Relaxed crystal structures

Sr2NiMoO6 (I4/m), relaxed in PBE:
{"group": "I4/m", "cell": {"a": 5.568, "c": 7.978}, "sites": [["Sr", "4d", 0, 0.5, 0.25], ["Ni", "2a", 0, 0, 0], ["Mo", "2b", 0, 0, 0.5], ["O", "4e", 0, 0, 0.2577], ["O", "8h", 0.2212, 0.2942, 0]]}

La2ScAlO6 (I4/m), relaxed in PBE:
{"group": "I4/m", "cell": {"a": 5.563, "c": 7.916}, "sites": [["La", "4d", 0, 0.5, 0.25], ["Sc", "2a", 0, 0, 0], ["Al", "2b", 0, 0, 0.5], ["O", "4e", 0, 0, 0.2601], ["O", "8h", 0.2029, 0.317, 0]]}

La2MgHfO6 (I4/m), relaxed in PBE:
{"group": "I4/m", "cell": {"a": 5.723, "c": 8.098}, "sites": [["La", "4d", 0, 0.5, 0.25], ["Mg", "2a", 0, 0, 0], ["Hf", "2b", 0, 0, 0.5], ["O", "4e", 0, 0, 0.2474], ["O", "8h", 0.1797, 0.3243, 0]]}

Eu2HfZrO6 (I4/m), relaxed in PBE:
{"group": "I4/m", "cell": {"a": 5.769, "c": 8.369}, "sites": [["Eu", "4d", 0, 0.5, 0.25], ["Zr", "2a", 0, 0, 0], ["Hf", "2b", 0, 0, 0.5], ["O", "4e", 0, 0, 0.2508], ["O", "8h", 0.1876, 0.3141, 0]]}
